Relaxed structures: P63mc InN(10-10) on Pmc21 InGaN2(100) [wurtzite (11-20)]

3 cells of InN(10-10) on 2 of InGaN2(100), with [0001] along [010]; the film is strained by +2.6% and +2.2% in the plane and −2.1% along its normal. The learned potential PET-MAD placed the film on the substrate, for up to three pairs of terminations. DFT then relaxed up to 6 Å on each side of the interface, with the rest of the substrate held and the rest of the film rigid, and the same atoms of each slab alone.

The interface (28 Ga, 76 In and 104 N atoms), relaxed in r2SCAN+rVV10:
208
Lattice="0 5.8485 0 -10.8993 0 0 0 0 60.48" pbc="T T F"
N -9.008 2.066 7.405
N -3.558 2.066 7.405
N -6.283 3.784 7.401
N -0.834 3.784 7.401
Ga -10.81 2.215 7.728
Ga -5.36 2.215 7.728
Ga -8.083 3.635 7.727
Ga -2.634 3.635 7.727
In -8.194 0.974 9.04
In -2.745 0.974 9.04
In -5.47 4.876 9.038
In -0.02 4.876 9.038
N -6.027 1.088 9.145
N -0.578 1.088 9.145
N -8.751 4.763 9.145
N -3.301 4.763 9.145
Ga -10.889 2.002 10.818
Ga -5.44 2.002 10.818
N -8.943 2.067 10.767
N -3.494 2.067 10.767
Ga -8.164 3.847 10.817
N -6.217 3.783 10.765
Ga -2.714 3.847 10.817
N -0.767 3.783 10.765
In -8.173 1.012 12.453
In -2.724 1.012 12.453
N -6.003 1.078 12.453
N -0.553 1.078 12.453
In -10.898 4.837 12.453
N -8.728 4.771 12.453
In -5.449 4.837 12.453
N -3.278 4.771 12.453
Ga -10.892 1.987 14.123
Ga -5.442 1.987 14.123
N -8.948 2.085 14.123
N -3.499 2.085 14.123
N -6.223 3.763 14.123
N -0.774 3.763 14.123
Ga -8.167 3.862 14.123
Ga -2.717 3.862 14.123
In -8.173 1.012 15.794
In -2.724 1.012 15.794
N -6.003 1.078 15.794
N -0.553 1.078 15.794
In -10.898 4.837 15.794
N -8.728 4.771 15.794
In -5.449 4.837 15.794
N -3.278 4.771 15.794
Ga -10.892 1.987 17.464
Ga -5.442 1.987 17.464
N -8.948 2.085 17.464
N -3.499 2.085 17.464
N -6.223 3.763 17.464
N -0.774 3.763 17.464
Ga -8.167 3.862 17.464
Ga -2.717 3.862 17.464
In -8.173 1.012 19.135
In -2.724 1.012 19.135
N -6.003 1.078 19.135
N -0.553 1.078 19.135
In -10.898 4.837 19.135
N -8.728 4.771 19.135
In -5.449 4.837 19.135
N -3.278 4.771 19.135
Ga -10.892 1.987 20.805
Ga -5.442 1.987 20.805
N -8.948 2.085 20.805
N -3.499 2.085 20.805
N -6.223 3.763 20.805
N -0.774 3.763 20.805
Ga -8.167 3.862 20.805
Ga -2.717 3.862 20.805
In -8.173 1.012 22.476
In -2.724 1.012 22.476
N -6.003 1.078 22.476
N -0.553 1.078 22.476
In -10.898 4.837 22.476
N -8.728 4.771 22.476
In -5.449 4.837 22.476
N -3.278 4.771 22.476
Ga -10.892 1.987 24.146
Ga -5.442 1.987 24.146
N -8.948 2.085 24.146
N -3.499 2.085 24.146
N -6.223 3.763 24.146
N -0.774 3.763 24.146
Ga -8.167 3.862 24.146
Ga -2.717 3.862 24.146
In -8.195 1.017 25.845
In -2.705 1.023 25.846
N -6.023 1.06 25.771
N -0.543 1.077 25.758
N -8.758 4.771 25.813
In -5.431 4.837 25.789
N -3.263 4.773 25.828
In -0.037 4.838 25.815
Ga -5.434 1.955 27.433
N -6.267 3.705 27.44
Ga -0.039 1.947 27.478
N -3.511 2.098 27.497
N -0.777 3.73 27.526
Ga -8.193 3.856 27.454
Ga -2.73 3.86 27.523
N -8.985 2.082 27.555
N -0.812 0.904 28.837
N -5.965 1.06 29.032
In -5.509 4.91 28.966
In -10.779 4.958 29.004
N -3.398 4.743 29.136
N -8.621 4.806 29.147
In -2.876 1.021 29.247
In -8.071 1.112 29.223
N -3.714 1.769 31.136
In -3.699 3.908 31.123
In -7.793 4.008 31.073
N -7.745 1.869 31.222
In -5.728 1.127 31.702
N -0.298 1.911 31.701
In -0.298 3.929 31.734
N -5.756 4.71 31.733
In -9.386 1.111 32.337
N -9.352 4.801 32.32
N -2.147 4.772 32.318
In -2.101 1.082 32.353
N -5.736 1.78 33.946
In -5.755 3.988 33.967
In -9.322 3.988 34.331
In -2.167 3.979 34.34
N -9.331 1.823 34.375
N -2.158 1.814 34.377
In -7.46 1.088 35.133
In -4.028 1.081 35.14
N -7.463 4.735 35.126
N -4.032 4.729 35.121
In -0.29 1.078 35.193
N -0.296 4.738 35.165
N -7.561 1.807 37.203
N -3.928 1.807 37.203
N -0.295 1.807 37.203
In -7.561 4 37.191
In -3.928 4 37.191
In -0.295 4 37.191
In -9.378 1.076 38.163
In -5.745 1.076 38.163
In -2.112 1.076 38.163
N -9.378 4.731 38.15
N -5.745 4.731 38.15
N -2.111 4.731 38.15
N -9.378 1.807 40.205
N -5.745 1.807 40.205
N -2.112 1.807 40.205
In -9.378 4 40.192
In -5.745 4 40.192
In -2.111 4 40.192
In -7.561 1.076 41.165
In -3.928 1.076 41.165
In -0.295 1.076 41.165
N -7.561 4.731 41.152
N -3.928 4.731 41.152
N -0.295 4.731 41.152
N -7.561 1.807 43.207
N -3.928 1.807 43.207
N -0.295 1.807 43.207
In -7.561 4 43.194
In -3.928 4 43.194
In -0.295 4 43.194
In -9.378 1.076 44.167
In -5.745 1.076 44.167
In -2.112 1.076 44.167
N -9.378 4.731 44.154
N -5.745 4.731 44.154
N -2.111 4.731 44.154
N -9.378 1.807 46.209
N -5.745 1.807 46.209
N -2.112 1.807 46.209
In -9.378 4 46.196
In -5.745 4 46.196
In -2.111 4 46.196
In -7.561 1.076 47.169
In -3.928 1.076 47.169
In -0.295 1.076 47.169
N -7.561 4.731 47.156
N -3.928 4.731 47.156
N -0.295 4.731 47.156
N -7.563 1.815 49.217
N -3.93 1.815 49.217
N -0.297 1.815 49.217
In -7.562 4.017 49.21
In -3.929 4.017 49.21
In -0.295 4.017 49.21
In -9.379 1.058 50.106
In -5.746 1.058 50.106
In -2.112 1.058 50.106
N -9.378 4.727 50.152
N -5.745 4.727 50.152
N -2.112 4.727 50.152
N -9.38 1.833 52.219
N -5.746 1.833 52.219
N -2.113 1.833 52.219
In -9.378 4.022 52.273
In -5.745 4.022 52.273
In -2.112 4.022 52.273
In -7.563 0.915 52.858
In -3.93 0.915 52.858
In -0.297 0.915 52.858
N -7.562 4.735 53.09
N -3.929 4.735 53.09
N -0.296 4.735 53.09

The strained slab of P63mc InN(10-10) alone (48 In and 48 N atoms), relaxed in r2SCAN+rVV10:
96
Lattice="0 5.8485 0 -10.8993 0 0 0 0 35.84" pbc="T T F"
N -7.562 1.809 7.01
N -3.929 1.809 7.01
N -0.296 1.809 7.01
In -7.562 3.842 7.236
In -3.929 3.842 7.236
In -0.296 3.842 7.236
In -9.378 1.098 7.825
In -5.745 1.098 7.825
In -2.112 1.098 7.825
N -9.379 4.761 7.892
N -5.746 4.761 7.892
N -2.113 4.761 7.892
N -9.379 1.802 9.95
N -5.746 1.802 9.95
N -2.113 1.802 9.95
In -9.379 3.981 9.988
In -5.746 3.981 9.988
In -2.113 3.981 9.988
In -7.562 1.092 10.887
In -3.929 1.092 10.887
In -0.296 1.092 10.887
N -7.562 4.739 10.887
N -3.929 4.739 10.887
N -0.296 4.739 10.887
N -7.562 1.801 12.944
N -3.929 1.801 12.944
N -0.296 1.801 12.944
In -7.562 3.994 12.931
In -3.929 3.994 12.931
In -0.296 3.994 12.931
In -9.379 1.07 13.904
In -5.746 1.07 13.904
In -2.113 1.07 13.904
N -9.379 4.725 13.891
N -5.745 4.725 13.891
N -2.112 4.725 13.891
N -9.379 1.801 15.946
N -5.746 1.801 15.946
N -2.113 1.801 15.946
In -9.379 3.994 15.933
In -5.746 3.994 15.933
In -2.112 3.994 15.933
In -7.562 1.07 16.906
In -3.929 1.07 16.906
In -0.296 1.07 16.906
N -7.562 4.725 16.893
N -3.929 4.725 16.893
N -0.296 4.725 16.893
N -7.562 1.801 18.948
N -3.929 1.801 18.948
N -0.296 1.801 18.948
In -7.562 3.994 18.935
In -3.929 3.994 18.935
In -0.296 3.994 18.935
In -9.379 1.07 19.907
In -5.746 1.07 19.907
In -2.113 1.07 19.907
N -9.379 4.725 19.895
N -5.745 4.725 19.895
N -2.112 4.725 19.895
N -9.379 1.801 21.95
N -5.746 1.801 21.95
N -2.113 1.801 21.95
In -9.379 3.994 21.937
In -5.746 3.994 21.937
In -2.112 3.994 21.937
In -7.562 1.07 22.909
In -3.929 1.07 22.909
In -0.296 1.07 22.909
N -7.562 4.725 22.896
N -3.929 4.725 22.896
N -0.296 4.725 22.896
N -7.564 1.809 24.958
N -3.931 1.809 24.958
N -0.298 1.809 24.958
In -7.563 4.011 24.95
In -3.93 4.011 24.95
In -0.296 4.011 24.95
In -9.38 1.052 25.847
In -5.747 1.052 25.847
In -2.114 1.052 25.847
N -9.379 4.721 25.892
N -5.746 4.721 25.892
N -2.113 4.721 25.892
N -9.38 1.828 27.96
N -5.747 1.828 27.96
N -2.114 1.828 27.96
In -9.379 4.016 28.014
In -5.746 4.016 28.014
In -2.113 4.016 28.014
In -7.564 0.909 28.599
In -3.931 0.909 28.599
In -0.298 0.909 28.599
N -7.564 4.729 28.83
N -3.93 4.729 28.83
N -0.297 4.729 28.83

The interface (28 Ga, 76 In and 104 N atoms), relaxed in r2SCAN+rVV10:
208
Lattice="0 5.8485 0 -10.8993 0 0 0 0 60.48" pbc="T T F"
N -6.009 1.085 7.519
N -0.559 1.085 7.519
N -8.734 4.765 7.519
N -3.285 4.765 7.519
In -8.06 0.889 7.627
In -2.61 0.889 7.627
In -10.787 4.96 7.624
In -5.337 4.96 7.624
Ga -10.898 1.978 9.136
Ga -5.448 1.978 9.136
N -8.953 2.096 9.129
N -3.503 2.096 9.129
N -6.228 3.754 9.127
N -0.779 3.754 9.127
Ga -8.172 3.872 9.136
Ga -2.723 3.872 9.136
In -8.17 1.014 10.836
In -2.72 1.014 10.836
N -5.995 1.08 10.835
N -0.546 1.08 10.835
In -10.895 4.834 10.835
N -8.721 4.769 10.836
In -5.446 4.834 10.835
N -3.271 4.769 10.836
Ga -10.892 1.987 12.496
Ga -5.442 1.987 12.496
N -8.948 2.085 12.496
N -3.499 2.085 12.496
N -6.223 3.763 12.496
N -0.774 3.763 12.496
Ga -8.167 3.862 12.496
Ga -2.717 3.862 12.496
In -8.173 1.012 14.166
In -2.724 1.012 14.166
N -6.003 1.078 14.166
N -0.553 1.078 14.166
In -10.898 4.837 14.166
N -8.728 4.771 14.166
In -5.449 4.837 14.166
N -3.278 4.771 14.166
Ga -10.892 1.987 15.837
Ga -5.442 1.987 15.837
N -8.948 2.085 15.837
N -3.499 2.085 15.837
N -6.223 3.763 15.837
N -0.774 3.763 15.837
Ga -8.167 3.862 15.837
Ga -2.717 3.862 15.837
In -8.173 1.012 17.508
In -2.724 1.012 17.508
N -6.003 1.078 17.508
N -0.553 1.078 17.508
In -10.898 4.837 17.508
N -8.728 4.771 17.508
In -5.449 4.837 17.508
N -3.278 4.771 17.508
Ga -10.892 1.987 19.178
Ga -5.442 1.987 19.178
N -8.948 2.085 19.178
N -3.499 2.085 19.178
N -6.223 3.763 19.178
N -0.774 3.763 19.178
Ga -8.167 3.862 19.178
Ga -2.717 3.862 19.178
In -8.173 1.012 20.849
In -2.724 1.012 20.849
N -6.003 1.078 20.849
N -0.553 1.078 20.849
In -10.898 4.837 20.849
N -8.728 4.771 20.849
In -5.449 4.837 20.849
N -3.278 4.771 20.849
Ga -10.892 1.987 22.519
Ga -5.442 1.987 22.519
N -8.948 2.085 22.519
N -3.499 2.085 22.519
N -6.223 3.763 22.519
N -0.774 3.763 22.519
Ga -8.167 3.862 22.519
Ga -2.717 3.862 22.519
In -8.173 1.012 24.19
In -2.724 1.012 24.19
N -6.003 1.078 24.19
N -0.553 1.078 24.19
In -10.898 4.837 24.19
N -8.728 4.771 24.19
In -5.449 4.837 24.19
N -3.278 4.771 24.19
Ga -10.89 2.001 25.812
Ga -5.43 2.009 25.783
N -8.954 2.099 25.854
N -3.485 2.079 25.89
N -6.223 3.774 25.868
N -0.759 3.773 25.876
Ga -8.174 3.873 25.872
Ga -2.703 3.864 25.868
N -6.084 1.038 27.387
In -8.236 1.01 27.538
N -0.504 1.031 27.48
N -8.761 4.776 27.546
N -3.276 4.792 27.509
In -5.423 4.874 27.544
In -2.666 1.015 27.59
In -0.045 4.794 27.658
Ga -5.416 2.146 28.739
Ga -10.785 2.14 28.932
N -3.614 2.033 29.189
N -8.884 2.135 29.248
N -0.975 3.601 29.156
N -6.184 3.739 29.166
Ga -2.88 3.862 29.227
Ga -8.075 3.951 29.199
N -3.774 4.739 30.814
N -7.918 4.866 30.929
In -7.915 1.169 31.04
In -3.904 1.041 31.094
In -5.843 4.052 31.5
In -0.445 1.216 31.58
N -0.425 5.048 31.69
N -5.908 1.804 31.751
N -2.32 1.952 32.218
In -2.23 4.117 32.186
In -9.508 4.155 32.169
N -9.485 1.996 32.251
N -5.865 4.749 33.776
In -5.896 1.112 33.895
In -9.474 1.142 34.228
In -2.299 1.131 34.222
N -9.451 4.823 34.23
N -2.305 4.809 34.228
N -7.607 1.871 35.025
N -4.165 1.862 35.017
In -7.592 4.066 35.001
In -4.165 4.059 35.009
N -0.442 1.892 35.055
In -0.424 4.082 35.053
In -7.698 1.131 37.068
In -4.065 1.131 37.068
In -0.432 1.131 37.068
N -7.698 4.786 37.081
N -4.065 4.786 37.081
N -0.432 4.786 37.081
N -9.514 1.861 38.028
N -5.881 1.861 38.028
N -2.248 1.861 38.028
In -9.515 4.055 38.04
In -5.882 4.055 38.04
In -2.248 4.055 38.04
In -9.515 1.131 40.07
In -5.882 1.131 40.07
In -2.248 1.131 40.07
N -9.515 4.786 40.083
N -5.882 4.786 40.083
N -2.249 4.786 40.083
N -7.698 1.861 41.029
N -4.065 1.861 41.029
N -0.432 1.861 41.029
In -7.698 4.055 41.042
In -4.065 4.055 41.042
In -0.432 4.055 41.042
In -7.698 1.131 43.072
In -4.065 1.131 43.072
In -0.432 1.131 43.072
N -7.698 4.786 43.084
N -4.065 4.786 43.084
N -0.432 4.786 43.084
N -9.514 1.861 44.031
N -5.881 1.861 44.031
N -2.248 1.861 44.031
In -9.515 4.055 44.044
In -5.882 4.055 44.044
In -2.248 4.055 44.044
In -9.515 1.131 46.074
In -5.882 1.131 46.074
In -2.248 1.131 46.074
N -9.515 4.786 46.086
N -5.882 4.786 46.086
N -2.249 4.786 46.086
N -7.698 1.861 47.033
N -4.065 1.861 47.033
N -0.432 1.861 47.033
In -7.698 4.055 47.046
In -4.065 4.055 47.046
In -0.432 4.055 47.046
In -7.699 1.148 49.087
In -4.066 1.148 49.087
In -0.432 1.148 49.087
N -7.7 4.794 49.094
N -4.067 4.794 49.094
N -0.434 4.794 49.094
N -9.515 1.857 50.029
N -5.882 1.857 50.029
N -2.249 1.857 50.029
In -9.516 4.037 49.984
In -5.882 4.037 49.984
In -2.249 4.037 49.984
N -9.516 4.813 52.096
N -5.883 4.813 52.096
N -2.25 4.813 52.096
In -9.515 1.153 52.151
In -5.882 1.153 52.151
In -2.249 1.153 52.151
In -7.7 3.894 52.735
In -4.067 3.894 52.735
In -0.434 3.894 52.735
N -7.699 1.866 52.967
N -4.066 1.866 52.967
N -0.433 1.866 52.967
